Relaxed structures from a DFT study of these cases:
- an O dangling bond (backed by two Al) with added H near the interface of amorphous Al2O3 on monolayer MoS2
- an O dangling bond (backed by two Al) near the interface of amorphous Al2O3 on monolayer MoS2

They can include metastable forms and reference structures, such as a clean host or a free molecule. Learned potentials proposed many of the starting structures, and made any amorphous part.

A periodic cell (Al60H7Mo16O94S32, charge -1), relaxed in r2SCAN+rVV10:
209
Lattice="12.6898 0 0 0 10.9897 0 0 0 19.6064" pbc="T T T"
S 3.518 1.661 1.433
S 6.687 1.662 1.442
S 1.918 4.409 1.446
S 5.102 4.412 1.435
S 8.27 4.413 1.437
S 11.447 4.407 1.427
S 0.345 7.156 1.425
S 3.523 7.152 1.44
S 9.851 7.168 1.442
S 0.312 1.663 1.471
S 9.861 1.659 1.45
S 6.686 7.161 1.452
S 1.947 9.893 1.454
S 5.105 9.902 1.452
S 8.272 9.904 1.452
S 11.423 9.907 1.457
Mo 5.1 0.749 3.003
Mo 8.268 0.747 3.007
Mo 11.444 0.743 3.023
Mo 1.924 0.756 2.989
Mo 0.336 3.496 3.006
Mo 3.513 3.493 2.992
Mo 6.685 3.495 3
Mo 9.86 3.503 2.995
Mo 1.93 6.242 2.994
Mo 5.102 6.235 3.005
Mo 8.272 6.24 3
Mo 11.447 6.243 2.983
Mo 0.33 8.983 2.989
Mo 3.527 8.977 3.008
Mo 6.691 8.99 3.014
Mo 9.855 8.992 3.018
S 3.512 1.662 4.545
S 11.443 4.431 4.54
S 0.341 7.155 4.548
S 1.918 9.896 4.521
S 0.346 1.668 4.571
S 6.683 1.667 4.563
S 9.853 1.677 4.559
S 1.929 4.416 4.555
S 5.096 4.401 4.56
S 8.274 4.408 4.559
S 3.514 7.146 4.564
S 6.688 7.152 4.567
S 9.866 7.151 4.556
S 5.101 9.909 4.568
S 8.271 9.91 4.576
S 11.452 9.897 4.571
H 1.994 10.621 6.568
H 8.397 6.927 6.782
H 9.145 2.017 7.101
H 3.245 2.339 7.295
O 2.274 2.64 7.346
O 11.404 3.538 7.343
O 2.325 10.898 7.437
O 11.676 6.602 7.712
O 8.554 6.886 7.737
O 10.572 9.161 7.68
O 12.389 0.646 7.842
O 4.75 2.046 7.786
O 9.527 1.666 7.911
O 0.78 8.908 7.873
O 6.671 4.566 8.029
O 3.88 4.793 8.113
Al 12.028 4.914 8.134
O 1.099 5.355 8.072
Al 1.386 1.308 8.216
Al 11.339 2.067 8.228
Al 10.257 7.568 8.219
Al 12.024 9.886 8.238
Al 0.8 7.158 8.315
O 2.762 7.582 8.32
Al 5.276 3.612 8.418
O 4.594 9.903 8.441
Al 2.221 4.058 8.473
Al 2.555 9.384 8.476
Al 7.154 6.079 8.636
O 5.651 7.144 8.595
Al 5.196 0.623 8.707
Al 3.99 6.421 8.774
O 6.867 1.084 9.136
O 0.511 2.756 9.189
Al 8.582 1.418 9.419
Al 5.577 8.741 9.382
O 2.387 1.107 9.664
O 11.597 4.861 9.874
O 10.129 7.247 9.928
O 10.92 1.951 9.988
O 0.271 7.328 10.021
O 12.048 9.914 10.026
O 9.4 0.059 10.198
O 5.281 3.398 10.213
O 2.638 3.752 10.159
O 2.2 9.659 10.242
O 7.623 6.201 10.342
O 6.943 9.351 10.261
O 4.888 0.561 10.517
O 3.728 6.164 10.528
Al 1.616 2.373 10.663
O 8.05 2.584 10.663
Al 11.78 3.325 10.729
Al 11.259 0.3 10.848
Al 11.562 6.435 10.789
Al 6.23 1.934 10.893
O 4.696 8.577 10.893
Al 0.615 8.866 10.929
Al 3.155 0.163 10.971
Al 4.006 4.446 11.123
Al 8.272 10.119 11.123
O 0.211 0.911 11.416
Al 8.96 7.17 11.354
Al 3.46 7.572 11.635
O 0.509 3.256 11.85
Al 6.854 5.621 11.819
Al 5.659 9.952 11.777
O 9.207 8.857 11.893
O 7.079 0.194 12.017
Al 8.857 3.144 12.099
O 10.569 3.575 12.067
O 10.271 6.259 12.138
O 1.801 7.951 12.144
O 2.634 1.671 12.156
O 5.327 4.978 12.318
O 12.602 5.716 12.275
O 12.096 8.43 12.346
O 3.933 10.345 12.432
O 10.679 10.853 12.535
O 2.904 4.37 12.637
O 5.892 2.302 12.657
O 7.728 4.334 12.711
O 7.763 6.817 12.763
Al 0.786 1.542 12.954
Al 1.045 4.438 13.123
Al 10.978 4.973 13.139
Al 10.605 9.135 13.079
O 8.849 1.819 13.231
Al 0.528 7.173 13.162
O 6.235 9.037 13.219
O 4.063 7.151 13.287
Al 10.353 1.074 13.748
Al 7.106 1.27 13.654
Al 3.246 2.723 13.664
O 1.444 0.04 13.838
Al 6.073 3.84 13.76
Al 3.183 10.819 13.894
Al 3.48 5.595 14
O 12.025 1.588 14.107
Al 8.135 5.75 14.131
O 1.631 5.886 14.144
O 1.507 2.864 14.157
Al 4.943 8.382 14.199
O 12.218 4.37 14.343
O 9.663 4.829 14.347
O 4.328 3.93 14.55
O 9.504 8.649 14.511
O 3.803 1.284 14.654
O 12.169 7.153 14.694
O 6.586 5.28 14.816
Al 7.522 9.157 14.792
O 6.989 10.92 14.832
O 6.895 2.632 14.856
O 11.734 9.771 14.942
O 3.695 9.493 14.962
Al 0.321 10.934 15.179
O 9.801 0.454 15.25
Al 12.623 2.833 15.434
O 6.069 8.258 15.532
Al 0.074 5.634 15.716
O 3.783 6.036 15.733
O 8.466 6.592 15.757
Al 10.117 7.156 15.822
Al 12.572 8.359 16.012
Al 9.91 4.366 16.077
Al 10.078 9.828 16.065
O 1.187 9.572 16.189
O 0.528 1.295 16.309
O 10.811 2.844 16.26
Al 4.104 1.429 16.418
O 11.015 5.698 16.432
O 0.701 4.126 16.525
Al 4.282 4.444 16.47
Al 2.908 9.562 16.548
O 8.288 9.641 16.464
Al 7.004 2.775 16.624
Al 7.07 5.52 16.606
Al 7.103 0.04 16.678
Al 9.873 1.418 16.722
O 1.001 6.967 16.69
O 3.343 2.955 16.767
O 8.329 4.155 16.813
O 10.936 8.363 16.808
O 5.76 1.319 16.914
Al 2.719 6.647 17.031
O 5.878 4.118 17.056
O 3.018 0.213 17.229
O 8.18 1.468 17.177
Al 5.594 8.099 17.219
O 3.668 8.176 17.368
O 10.599 0.018 17.524
Al 1.982 3.705 17.675
O 6.332 6.666 17.713
O 5.99 9.804 17.724
Al 1.388 0.93 17.826
O 2.969 5.156 17.912
H 11.416 10.892 18.056
H 5.438 10.261 18.37
O 1.549 2.401 18.688
O 0.369 10.772 18.661
H 0.573 9.843 18.768

A periodic cell (Al60H7Mo16O94S32, charge +1), relaxed in r2SCAN+rVV10:
209
Lattice="12.6898 0 0 0 10.9897 0 0 0 19.6064" pbc="T T T"
S 3.594 1.531 1.427
S 6.765 1.532 1.435
S 9.937 1.527 1.442
S 5.181 4.281 1.428
S 8.346 4.282 1.432
S 11.525 4.272 1.424
S 0.423 7.011 1.42
S 3.603 7.014 1.432
S 6.767 7.027 1.439
S 9.929 7.03 1.434
S 2.018 9.758 1.443
S 5.181 9.768 1.445
S 8.351 9.773 1.44
S 11.506 9.768 1.446
S 0.409 1.536 1.475
S 2 4.272 1.456
Mo 2.004 0.617 2.979
Mo 5.176 0.618 2.99
Mo 8.347 0.615 2.994
Mo 11.526 0.604 3.003
Mo 0.421 3.362 3.001
Mo 3.593 3.361 2.986
Mo 6.761 3.365 2.989
Mo 9.938 3.369 2.985
Mo 2.012 6.104 2.983
Mo 5.183 6.103 2.991
Mo 8.348 6.109 2.99
Mo 11.521 6.104 2.976
Mo 0.41 8.843 2.974
Mo 3.602 8.84 2.992
Mo 6.768 8.857 2.997
Mo 9.933 8.858 3.002
S 3.592 1.528 4.533
S 6.76 1.535 4.546
S 9.937 1.535 4.539
S 2.013 4.284 4.547
S 5.178 4.273 4.547
S 8.35 4.276 4.543
S 11.519 4.287 4.523
S 0.421 7.017 4.53
S 3.598 7.012 4.548
S 9.942 7.021 4.539
S 1.998 9.752 4.506
S 5.179 9.774 4.547
S 11.528 9.757 4.549
S 0.426 1.526 4.557
S 6.767 7.024 4.552
S 8.351 9.776 4.556
H 1.923 10.596 6.58
H 8.357 6.987 6.785
H 9.198 2.331 7.222
H 3.283 2.37 7.276
O 2.304 2.664 7.301
O 11.394 3.593 7.317
O 2.33 10.913 7.399
O 11.664 6.651 7.689
O 8.538 6.933 7.733
O 10.573 9.21 7.668
O 12.398 0.685 7.816
O 4.756 2.069 7.765
O 9.542 1.775 7.929
O 0.781 8.948 7.855
O 6.661 4.599 8.021
O 3.862 4.816 8.111
Al 12.018 4.968 8.123
O 1.09 5.392 8.054
Al 1.411 1.335 8.173
Al 10.246 7.61 8.211
Al 12.035 9.934 8.226
Al 11.396 2.135 8.252
Al 0.807 7.199 8.31
O 2.753 7.613 8.313
Al 5.263 3.642 8.412
Al 2.192 4.069 8.461
Al 2.571 9.419 8.48
O 4.572 9.926 8.456
Al 7.139 6.114 8.64
O 5.632 7.171 8.606
Al 5.187 0.65 8.71
Al 3.97 6.443 8.78
O 6.855 1.12 9.136
O 0.533 2.79 9.101
Al 8.564 1.473 9.407
Al 5.557 8.762 9.406
O 2.382 1.132 9.645
O 11.574 4.91 9.86
O 10.114 7.305 9.918
O 10.963 2.007 10.012
O 0.256 7.372 10.008
O 12.048 9.965 10.016
O 9.395 0.118 10.18
O 5.25 3.418 10.203
O 2.609 3.777 10.157
O 2.192 9.694 10.244
O 7.618 6.242 10.341
O 6.925 9.39 10.27
O 4.878 0.591 10.517
O 3.7 6.194 10.533
Al 1.575 2.392 10.634
O 8.033 2.631 10.663
Al 11.242 0.345 10.841
Al 11.708 3.418 10.777
Al 11.54 6.493 10.782
Al 6.215 1.965 10.889
O 4.682 8.599 10.926
Al 0.613 8.898 10.929
Al 3.147 0.201 10.975
Al 3.979 4.478 11.121
Al 8.264 10.171 11.112
O 0.229 0.933 11.396
Al 8.941 7.229 11.351
Al 3.447 7.584 11.663
O 0.47 3.278 11.826
Al 6.839 5.672 11.812
Al 5.649 9.991 11.787
O 9.198 8.912 11.887
O 7.07 0.23 12.021
O 2.616 1.71 12.146
Al 8.819 3.186 12.111
O 10.52 3.644 12.093
O 10.25 6.318 12.129
O 1.785 7.974 12.15
O 5.319 5.007 12.291
O 12.572 5.745 12.261
O 12.077 8.468 12.328
O 3.928 10.399 12.45
O 10.671 10.905 12.523
O 2.871 4.421 12.647
O 5.884 2.336 12.651
O 7.705 4.387 12.729
O 7.736 6.87 12.765
Al 0.781 1.563 12.953
Al 1.002 4.466 13.114
Al 10.595 9.187 13.088
O 8.83 1.861 13.241
Al 10.944 5.048 13.155
Al 0.487 7.207 13.153
O 6.214 9.073 13.235
O 4.028 7.169 13.345
Al 3.218 2.753 13.634
Al 10.334 1.111 13.748
Al 7.089 1.301 13.656
Al 6.081 3.879 13.721
O 1.43 0.072 13.84
Al 3.17 10.867 13.912
Al 3.388 5.638 14.045
O 12.015 1.609 14.103
O 1.483 2.901 14.141
Al 8.094 5.816 14.148
O 1.567 5.927 14.149
Al 4.912 8.434 14.213
O 12.183 4.398 14.336
O 9.638 4.92 14.366
O 4.333 3.95 14.506
O 9.461 8.706 14.508
O 3.758 1.347 14.682
O 12.088 7.173 14.674
O 6.546 5.321 14.838
Al 7.5 9.182 14.801
O 6.962 10.951 14.836
O 6.876 2.676 14.856
O 11.714 9.793 14.897
O 3.663 9.537 14.979
O 9.784 0.48 15.249
Al 0.282 10.978 15.166
Al 12.608 2.87 15.432
O 6.032 8.282 15.544
Al 0.053 5.667 15.713
O 3.643 5.933 15.846
O 8.434 6.66 15.77
Al 10.114 7.174 15.804
Al 12.538 8.394 15.984
Al 9.909 4.4 16.079
Al 10.038 9.85 16.056
O 10.794 2.871 16.248
O 1.131 9.634 16.223
O 0.497 1.33 16.312
Al 4.398 4.386 16.292
Al 4.059 1.494 16.451
O 0.692 4.157 16.511
O 11.003 5.727 16.454
O 8.251 9.686 16.478
Al 7.016 2.817 16.623
Al 7.082 5.578 16.63
O 0.953 7.032 16.649
Al 2.862 9.592 16.558
Al 7.063 0.082 16.681
Al 9.854 1.449 16.715
O 3.354 3.072 16.838
O 8.332 4.201 16.82
O 10.908 8.403 16.792
O 5.729 1.374 16.917
O 5.902 4.16 17.083
Al 2.627 6.652 17.147
O 2.989 0.258 17.241
O 8.161 1.501 17.178
Al 5.549 8.139 17.229
O 3.624 8.195 17.372
O 10.578 0.052 17.526
Al 1.942 3.807 17.731
O 6.324 6.723 17.738
O 5.943 9.853 17.726
Al 1.355 0.968 17.824
H 11.377 10.944 18.078
O 2.624 5.324 18.247
H 5.333 10.341 18.291
H 0.492 9.863 18.545
O 1.521 2.438 18.697
O 0.405 10.799 18.74

A periodic cell (Al60H7Mo16O94S32, net moment 1 μB), relaxed in r2SCAN+rVV10:
209
Lattice="12.6898 0 0 0 10.9897 0 0 0 19.6064" pbc="T T T"
S 3.565 1.57 1.433
S 6.734 1.571 1.441
S 9.907 1.566 1.447
S 5.15 4.32 1.435
S 8.316 4.322 1.437
S 11.496 4.312 1.428
S 0.394 7.053 1.423
S 3.573 7.055 1.439
S 6.735 7.067 1.447
S 9.898 7.072 1.439
S 1.992 9.797 1.448
S 8.319 9.812 1.447
S 0.374 1.574 1.477
S 1.969 4.312 1.459
S 5.151 9.808 1.451
S 11.474 9.808 1.451
Mo 11.495 0.645 3.012
Mo 1.973 0.657 2.985
Mo 5.147 0.657 2.999
Mo 8.317 0.654 3.002
Mo 0.389 3.401 3.008
Mo 3.562 3.4 2.994
Mo 6.732 3.404 2.997
Mo 9.908 3.409 2.991
Mo 1.981 6.145 2.991
Mo 5.152 6.142 3.001
Mo 8.319 6.148 2.997
Mo 11.493 6.146 2.98
Mo 0.379 8.884 2.98
Mo 3.573 8.88 3.002
Mo 6.739 8.897 3.007
Mo 9.903 8.898 3.01
S 3.561 1.567 4.541
S 9.906 1.578 4.549
S 11.488 4.332 4.531
S 0.389 7.058 4.538
S 9.913 7.06 4.548
S 1.966 9.794 4.514
S 0.395 1.567 4.565
S 6.731 1.575 4.556
S 1.981 4.323 4.556
S 5.147 4.311 4.557
S 8.321 4.316 4.553
S 3.566 7.052 4.558
S 6.737 7.062 4.561
S 5.149 9.815 4.559
S 8.321 9.816 4.566
S 11.5 9.799 4.558
H 1.949 10.596 6.574
H 8.366 6.969 6.782
H 9.2 2.275 7.205
H 3.276 2.357 7.281
O 2.299 2.651 7.314
O 11.395 3.572 7.331
O 2.333 10.9 7.409
O 11.667 6.632 7.697
O 8.54 6.915 7.732
O 10.572 9.188 7.655
O 12.4 0.667 7.827
O 4.757 2.056 7.771
O 9.545 1.746 7.932
O 0.78 8.931 7.861
O 6.661 4.584 8.023
O 3.864 4.802 8.119
Al 12.02 4.948 8.127
O 1.092 5.375 8.061
Al 1.411 1.319 8.185
Al 10.248 7.598 8.208
Al 12.025 9.911 8.228
Al 11.393 2.113 8.256
Al 0.804 7.181 8.312
O 2.755 7.597 8.313
Al 5.265 3.627 8.417
Al 2.195 4.055 8.472
Al 2.565 9.401 8.479
O 4.58 9.912 8.453
Al 7.142 6.099 8.636
O 5.635 7.157 8.605
Al 5.187 0.636 8.712
Al 3.973 6.43 8.78
O 6.857 1.105 9.139
O 0.534 2.774 9.121
Al 8.569 1.452 9.41
Al 5.563 8.75 9.402
O 2.394 1.121 9.648
O 11.582 4.893 9.865
O 10.118 7.286 9.916
O 10.967 1.985 10.016
O 0.264 7.354 10.013
O 12.043 9.937 10.013
O 9.401 0.101 10.183
O 5.258 3.404 10.208
O 2.611 3.765 10.165
O 2.199 9.675 10.243
O 7.622 6.227 10.337
O 6.934 9.373 10.265
O 4.884 0.57 10.522
O 3.706 6.184 10.534
Al 1.584 2.373 10.645
O 8.04 2.616 10.66
Al 11.273 0.327 10.845
Al 11.729 3.394 10.772
Al 11.546 6.477 10.781
Al 6.22 1.952 10.889
O 4.69 8.587 10.922
Al 0.612 8.891 10.924
Al 3.147 0.182 10.974
Al 3.985 4.465 11.121
Al 8.27 10.155 11.11
Al 8.947 7.212 11.348
O 0.252 0.906 11.404
Al 3.449 7.579 11.658
O 0.481 3.267 11.837
Al 6.845 5.657 11.81
Al 5.654 9.979 11.784
O 9.202 8.896 11.886
O 7.077 0.218 12.017
Al 8.83 3.171 12.105
O 10.532 3.627 12.087
O 10.256 6.302 12.128
O 2.631 1.699 12.153
O 1.788 7.967 12.15
O 5.324 4.997 12.293
O 12.579 5.736 12.264
O 12.081 8.456 12.331
O 3.927 10.378 12.449
O 10.68 10.889 12.524
O 2.879 4.412 12.649
O 5.891 2.323 12.651
O 7.713 4.37 12.722
O 7.745 6.853 12.761
Al 0.782 1.555 12.951
Al 1.011 4.457 13.114
Al 10.953 5.03 13.15
Al 10.598 9.172 13.082
O 8.838 1.847 13.237
Al 0.493 7.198 13.153
O 6.221 9.064 13.23
O 4.034 7.164 13.338
Al 3.225 2.744 13.639
Al 10.343 1.099 13.745
Al 7.096 1.291 13.655
Al 6.088 3.867 13.722
O 1.438 0.067 13.847
Al 3.176 10.86 13.911
Al 3.4 5.63 14.038
O 12.019 1.605 14.103
O 1.491 2.892 14.146
Al 8.105 5.801 14.142
O 1.576 5.919 14.148
Al 4.92 8.429 14.206
O 12.191 4.389 14.336
O 9.644 4.898 14.36
O 4.341 3.94 14.508
O 9.475 8.691 14.505
O 3.769 1.336 14.683
O 12.098 7.167 14.675
O 6.556 5.31 14.832
Al 7.5 9.181 14.797
O 6.963 10.948 14.835
O 6.887 2.667 14.853
O 11.723 9.785 14.906
O 3.672 9.53 14.977
O 9.792 0.47 15.246
Al 0.293 10.967 15.171
Al 12.616 2.861 15.432
O 6.038 8.276 15.539
Al 0.061 5.659 15.711
O 3.659 5.934 15.832
O 8.446 6.642 15.764
Al 10.12 7.168 15.799
Al 12.546 8.386 15.988
Al 9.914 4.391 16.076
Al 10.042 9.841 16.057
O 10.8 2.862 16.249
O 1.144 9.62 16.22
O 0.504 1.322 16.311
Al 4.397 4.383 16.298
O 11.009 5.718 16.447
Al 4.069 1.482 16.452
O 0.699 4.149 16.51
O 8.258 9.671 16.472
Al 7.021 2.804 16.62
Al 7.087 5.566 16.625
Al 2.874 9.585 16.557
Al 7.074 0.07 16.677
Al 9.862 1.439 16.713
O 0.962 7.021 16.65
O 3.36 3.058 16.829
O 8.337 4.189 16.817
O 10.915 8.392 16.792
O 5.739 1.362 16.917
O 5.907 4.147 17.075
Al 2.641 6.644 17.137
O 2.995 0.25 17.24
O 8.17 1.491 17.175
Al 5.561 8.125 17.225
O 3.634 8.187 17.367
O 10.584 0.041 17.524
Al 1.952 3.796 17.728
O 6.326 6.705 17.729
O 5.952 9.839 17.721
Al 1.36 0.963 17.827
H 11.387 10.931 18.072
O 2.658 5.308 18.221
H 5.364 10.316 18.318
H 0.505 9.856 18.579
O 1.528 2.432 18.691
O 0.393 10.797 18.724

A periodic cell (Al60H7Mo16O94S32, net moment 1 μB), relaxed in r2SCAN+rVV10:
209
Lattice="12.6898 0 0 0 10.9897 0 0 0 19.6064" pbc="T T T"
S 3.575 1.585 1.433
S 6.744 1.586 1.443
S 5.161 4.335 1.435
S 8.325 4.336 1.439
S 11.504 4.327 1.429
S 0.401 7.071 1.426
S 3.583 7.072 1.44
S 6.745 7.082 1.449
S 9.908 7.087 1.443
S 2 9.813 1.45
S 0.38 1.588 1.477
S 9.916 1.581 1.45
S 1.979 4.331 1.452
S 5.161 9.823 1.452
S 8.329 9.826 1.45
S 11.482 9.824 1.455
Mo 1.982 0.674 2.986
Mo 5.156 0.673 3
Mo 8.325 0.669 3.004
Mo 11.503 0.661 3.015
Mo 0.398 3.417 3.005
Mo 3.573 3.416 2.991
Mo 6.741 3.419 2.998
Mo 9.917 3.423 2.993
Mo 1.99 6.163 2.993
Mo 5.162 6.157 3.002
Mo 8.328 6.162 2.999
Mo 11.502 6.16 2.984
Mo 0.388 8.901 2.983
Mo 3.582 8.897 3.003
Mo 6.747 8.912 3.009
Mo 9.912 8.913 3.014
S 3.57 1.584 4.541
S 11.5 4.345 4.534
S 0.399 7.074 4.541
S 1.976 9.811 4.515
S 0.404 1.585 4.565
S 6.739 1.59 4.558
S 9.914 1.593 4.552
S 1.99 4.338 4.551
S 5.156 4.325 4.557
S 8.33 4.33 4.555
S 3.575 7.068 4.558
S 6.745 7.077 4.563
S 9.922 7.074 4.551
S 5.157 9.831 4.56
S 8.329 9.831 4.569
S 11.509 9.815 4.562
H 1.94 10.598 6.573
H 8.363 6.963 6.79
H 9.193 2.271 7.21
H 3.269 2.356 7.282
O 2.291 2.651 7.312
O 11.385 3.573 7.334
O 2.324 10.902 7.408
O 11.661 6.629 7.701
O 8.538 6.911 7.74
O 10.565 9.185 7.666
O 12.39 0.665 7.827
O 4.75 2.06 7.77
O 9.54 1.743 7.935
O 0.773 8.929 7.858
O 6.661 4.583 8.021
O 3.864 4.804 8.109
Al 12.015 4.945 8.134
O 1.087 5.374 8.059
Al 1.401 1.32 8.185
Al 10.244 7.592 8.219
Al 12.021 9.911 8.231
Al 11.387 2.113 8.262
Al 0.797 7.18 8.312
O 2.752 7.598 8.309
Al 5.264 3.628 8.416
O 4.581 9.918 8.441
Al 2.196 4.059 8.463
Al 2.559 9.402 8.475
Al 7.138 6.095 8.643
O 5.635 7.158 8.594
Al 5.186 0.64 8.709
Al 3.973 6.432 8.773
O 6.854 1.107 9.135
O 0.52 2.771 9.122
Al 8.565 1.452 9.417
Al 5.566 8.755 9.385
O 2.38 1.121 9.647
O 11.579 4.892 9.873
O 10.111 7.279 9.926
O 10.955 1.984 10.02
O 0.257 7.353 10.013
O 12.037 9.936 10.017
O 9.395 0.097 10.19
O 5.259 3.412 10.209
O 2.61 3.762 10.153
O 2.191 9.675 10.236
O 7.606 6.219 10.347
O 6.934 9.373 10.257
O 4.875 0.579 10.515
O 3.706 6.179 10.525
Al 1.581 2.377 10.645
O 8.033 2.612 10.668
Al 11.722 3.39 10.778
Al 11.545 6.476 10.793
Al 11.257 0.323 10.851
Al 6.212 1.952 10.898
O 4.687 8.59 10.897
Al 0.607 8.887 10.926
Al 3.14 0.184 10.969
Al 3.979 4.459 11.118
Al 8.262 10.152 11.113
O 0.232 0.905 11.41
Al 8.936 7.201 11.357
Al 3.447 7.587 11.636
O 0.477 3.264 11.838
Al 6.829 5.647 11.825
Al 5.646 9.971 11.78
O 9.19 8.889 11.891
O 7.064 0.218 12.014
Al 8.821 3.17 12.115
O 10.526 3.623 12.094
O 10.253 6.301 12.14
O 1.787 7.969 12.14
O 2.616 1.689 12.151
O 5.303 4.995 12.315
O 12.58 5.732 12.271
O 12.079 8.445 12.335
O 3.917 10.364 12.431
O 10.672 10.876 12.532
O 2.881 4.385 12.634
O 5.874 2.323 12.66
O 7.7 4.363 12.727
O 7.738 6.846 12.767
Al 0.782 1.549 12.954
Al 1.022 4.452 13.118
Al 10.591 9.154 13.078
O 8.83 1.839 13.239
Al 10.951 5.023 13.157
Al 0.514 7.189 13.157
O 6.216 9.06 13.227
O 4.044 7.167 13.29
Al 10.335 1.092 13.747
Al 7.084 1.291 13.658
Al 3.228 2.741 13.655
O 1.431 0.055 13.849
Al 6.053 3.864 13.762
Al 3.17 10.836 13.894
Al 3.455 5.613 14.001
O 12.012 1.599 14.106
Al 8.102 5.788 14.143
O 1.609 5.902 14.14
O 1.486 2.881 14.151
Al 4.921 8.401 14.202
O 12.194 4.39 14.344
O 9.638 4.883 14.362
O 9.484 8.669 14.513
O 4.306 3.949 14.551
O 3.785 1.306 14.652
O 12.148 7.168 14.686
O 6.556 5.307 14.827
Al 7.498 9.177 14.794
O 6.969 10.942 14.835
O 6.873 2.656 14.861
O 11.718 9.785 14.931
O 3.666 9.508 14.965
Al 0.293 10.961 15.178
O 9.788 0.471 15.252
Al 12.601 2.854 15.431
O 6.045 8.276 15.537
Al 0.052 5.654 15.715
O 3.751 6.046 15.741
O 8.43 6.626 15.774
Al 10.087 7.177 15.831
Al 12.548 8.377 16
Al 9.888 4.393 16.084
Al 10.055 9.844 16.06
O 1.149 9.604 16.223
O 0.504 1.318 16.317
O 10.788 2.868 16.255
Al 4.086 1.453 16.414
O 10.995 5.723 16.441
O 0.678 4.144 16.526
Al 4.266 4.457 16.458
Al 2.88 9.581 16.549
O 8.268 9.664 16.47
Al 6.985 2.801 16.627
Al 7.045 5.549 16.617
Al 7.084 0.064 16.678
Al 9.851 1.442 16.718
O 0.979 6.991 16.684
O 3.319 2.977 16.776
O 8.306 4.183 16.823
O 10.917 8.387 16.808
O 5.739 1.343 16.921
Al 2.693 6.665 17.038
O 5.855 4.142 17.067
O 3.003 0.235 17.23
O 8.161 1.492 17.18
Al 5.569 8.126 17.222
O 3.642 8.198 17.375
O 10.582 0.047 17.53
Al 1.957 3.729 17.677
O 6.306 6.695 17.733
O 5.969 9.833 17.728
Al 1.375 0.95 17.824
O 2.928 5.183 17.938
H 11.387 10.939 18.075
H 5.368 10.317 18.306
H 0.514 9.848 18.579
O 1.527 2.421 18.701
O 0.407 10.789 18.726
